Relaxed structures: P-3m1 MgBr2(0001) on F-43m GaP(111)A

4 cells of MgBr2(0001) on 4 of GaP(111)A, with [2-1-10] along [10-1]; the film is strained by +0.5% and +0.5% in the plane and +0.2% along its normal. The learned potential PET-MAD placed the film on the substrate, for up to three pairs of terminations. DFT then relaxed up to 6 Å on each side of the interface, with the rest of the substrate held and the rest of the film rigid, and the same atoms of each slab alone.

The interface (24 Br, 32 Ga, 12 Mg and 32 P atoms), relaxed in r2SCAN+rVV10:
100
Lattice="7.6854 0 0 3.8427 6.6558 0 0 0 56" pbc="T T F"
Ga 1.923 3.33 7.077
P 5.766 1.111 8.052
P 1.926 1.244 8.242
P 3.729 4.374 8.242
P 7.8 4.372 8.242
Ga 5.764 5.55 8.579
Ga 3.981 2.145 9.108
Ga 7.555 2.142 9.104
Ga 9.608 5.703 9.106
P 5.77 5.548 11.145
P 3.853 2.216 11.432
P 7.681 2.215 11.431
P 9.611 5.558 11.431
Ga 1.923 3.331 12.142
Ga 5.767 3.366 12.127
Ga 3.88 6.639 12.128
Ga 7.657 6.64 12.128
P 0 0 14.495
P 3.843 0 14.495
P 1.921 3.328 14.495
P 5.764 3.328 14.495
Ga 1.921 1.109 15.279
Ga 5.764 1.109 15.279
Ga 3.843 4.437 15.279
Ga 7.685 4.437 15.279
P 1.921 1.109 17.633
P 5.764 1.109 17.633
P 3.843 4.437 17.633
P 7.685 4.437 17.633
Ga 3.843 2.219 18.417
Ga 7.685 2.219 18.417
Ga 5.764 5.546 18.417
Ga 9.607 5.546 18.417
P 3.843 2.219 20.77
P 7.685 2.219 20.77
P 5.764 5.546 20.77
P 9.607 5.546 20.77
Ga 0 0 21.555
Ga 3.843 0 21.555
Ga 1.921 3.328 21.555
Ga 5.764 3.328 21.555
P 0 0 23.908
P 3.843 0 23.908
P 1.921 3.328 23.908
P 5.764 3.328 23.908
Ga 1.921 1.109 24.692
Ga 5.764 1.109 24.692
Ga 3.843 4.437 24.692
Ga 7.685 4.437 24.692
P 1.912 1.104 27.038
P 5.772 1.105 27.038
P 3.842 4.447 27.038
P 7.685 4.437 27.053
Ga 3.842 2.218 27.775
Ga 7.685 2.208 27.871
Ga 5.754 5.552 27.871
Ga 9.616 5.552 27.871
P 3.841 2.217 30.177
P 7.684 1.971 30.254
Ga 5.903 3.408 30.349
Ga 9.465 3.409 30.349
P 5.55 5.668 30.253
P 9.821 5.67 30.255
Ga 7.685 6.492 30.349
Br 1.92 3.315 33.6
Br 5.753 3.315 33.6
Br 11.521 6.646 33.595
Br 7.679 6.652 33.6
Mg 3.836 2.209 35.099
Mg 7.679 2.186 35.081
Mg 5.738 5.548 35.08
Mg 9.619 5.548 35.08
Br 1.919 1.101 36.587
Br 5.754 1.101 36.588
Br 3.836 4.423 36.587
Br 7.678 4.427 36.558
Br 5.754 3.319 39.891
Br 9.597 3.319 39.891
Br 7.676 6.647 39.891
Br 11.518 6.647 39.891
Mg 3.833 2.209 41.383
Mg 7.676 2.209 41.383
Mg 5.754 5.537 41.383
Mg 9.597 5.537 41.383
Br 1.912 1.1 42.875
Br 5.754 1.1 42.875
Br 3.833 4.428 42.875
Br 7.676 4.428 42.875
Br 5.754 3.318 46.111
Br 9.597 3.318 46.111
Br 7.675 6.646 46.111
Br 11.518 6.646 46.111
Mg 3.83 2.208 47.6
Mg 7.673 2.208 47.6
Mg 5.752 5.536 47.6
Mg 9.594 5.536 47.6
Br 1.911 1.1 49.098
Br 5.754 1.1 49.098
Br 3.832 4.428 49.098
Br 7.675 4.428 49.098

The strained slab of P-3m1 MgBr2(0001) alone (24 Br and 12 Mg atoms), relaxed in r2SCAN+rVV10:
36
Lattice="7.6854 0 0 3.8427 6.6558 0 0 0 28.8" pbc="T T F"
Br 3.835 0.001 6.69
Br 7.677 0 6.69
Br 5.755 3.328 6.694
Br 9.597 3.325 6.694
Mg 3.834 2.22 8.188
Mg 7.674 2.218 8.189
Mg 9.598 5.548 8.187
Mg 5.755 5.552 8.193
Br 1.912 1.104 9.679
Br 5.755 1.106 9.68
Br 3.835 4.435 9.677
Br 7.679 4.435 9.675
Br 5.752 3.312 12.904
Br 9.595 3.312 12.904
Br 7.674 6.64 12.904
Br 11.516 6.64 12.904
Mg 3.831 2.203 14.396
Mg 7.674 2.203 14.396
Mg 5.752 5.531 14.396
Mg 9.595 5.531 14.396
Br 1.909 1.094 15.888
Br 5.752 1.094 15.888
Br 3.831 4.422 15.888
Br 7.674 4.422 15.888
Br 5.752 3.312 19.123
Br 9.595 3.312 19.123
Br 7.673 6.64 19.123
Br 11.516 6.64 19.123
Mg 3.828 2.202 20.612
Mg 7.671 2.202 20.612
Mg 5.75 5.53 20.612
Mg 9.592 5.53 20.612
Br 1.909 1.094 22.11
Br 5.751 1.094 22.11
Br 3.83 4.422 22.11
Br 7.673 4.422 22.11

The interface (24 Br, 32 Ga, 12 Mg and 32 P atoms), relaxed in r2SCAN+rVV10:
100
Lattice="7.6854 0 0 3.8427 6.6558 0 0 0 56" pbc="T T F"
P 1.968 1.134 6.525
P 5.723 1.132 6.523
P 3.847 4.384 6.521
Ga 7.689 1.789 7.54
Ga 3.846 2.219 7.519
Ga 5.399 5.758 7.535
Ga 9.983 5.757 7.539
P 3.846 2.219 9.879
P 7.688 2.243 9.86
P 5.787 5.536 9.858
P 9.59 5.536 9.858
Ga 0.003 0.001 10.65
Ga 3.846 0.019 10.645
Ga 1.941 3.321 10.646
Ga 5.75 3.321 10.646
P 0 0 13.007
P 3.843 0 13.007
P 1.921 3.328 13.007
P 5.764 3.328 13.007
Ga 1.921 1.109 13.791
Ga 5.764 1.109 13.791
Ga 3.843 4.437 13.791
Ga 7.685 4.437 13.791
P 1.921 1.109 16.144
P 5.764 1.109 16.144
P 3.843 4.437 16.144
P 7.685 4.437 16.144
Ga 3.843 2.219 16.929
Ga 7.685 2.219 16.929
Ga 5.764 5.546 16.929
Ga 9.607 5.546 16.929
P 3.843 2.219 19.282
P 7.685 2.219 19.282
P 5.764 5.546 19.282
P 9.607 5.546 19.282
Ga 0 0 20.066
Ga 3.843 0 20.066
Ga 1.921 3.328 20.066
Ga 5.764 3.328 20.066
P 0 0 22.42
P 3.843 0 22.42
P 1.921 3.328 22.42
P 5.764 3.328 22.42
Ga 1.921 1.109 23.204
Ga 5.764 1.109 23.204
Ga 3.843 4.437 23.204
Ga 7.685 4.437 23.204
P 5.762 1.184 25.546
P 3.903 4.403 25.546
P 7.62 4.403 25.546
P 1.919 1.111 25.617
Ga 9.604 5.548 25.945
Ga 3.818 2.208 26.471
Ga 7.705 2.208 26.471
Ga 5.762 5.574 26.471
P 9.602 5.55 28.155
P 3.775 2.187 28.933
P 7.744 2.186 28.933
P 5.759 5.623 28.933
Ga 5.76 3.332 29.123
Ga 9.602 3.695 29.581
Ga 7.996 6.479 29.579
Ga 11.209 6.479 29.58
P 9.601 5.552 31.232
Br 3.809 0.035 34.048
Br 7.703 0.035 34.049
Br 5.756 3.347 34.019
Br 9.598 3.316 34.05
Mg 3.829 2.235 35.549
Mg 7.683 2.235 35.55
Mg 5.756 5.573 35.548
Mg 9.598 5.566 35.489
Br 5.756 1.123 37.017
Br 3.829 4.46 37.016
Br 7.683 4.461 37.017
Br 1.913 1.129 37.059
Br 3.834 2.246 40.305
Br 7.677 2.246 40.305
Br 5.755 5.574 40.305
Br 9.598 5.574 40.305
Mg 1.913 1.137 41.797
Mg 5.755 1.137 41.797
Mg 3.834 4.465 41.797
Mg 7.677 4.465 41.797
Br 3.834 0.028 43.289
Br 7.677 0.028 43.289
Br 5.755 3.356 43.289
Br 9.598 3.356 43.289
Br 3.833 2.246 46.525
Br 7.676 2.246 46.525
Br 5.755 5.574 46.525
Br 9.598 5.574 46.525
Mg 1.91 1.136 48.014
Mg 5.752 1.136 48.014
Mg 3.831 4.464 48.014
Mg 7.674 4.464 48.014
Br 3.833 0.028 49.512
Br 7.676 0.028 49.512
Br 5.754 3.355 49.512
Br 9.597 3.355 49.512
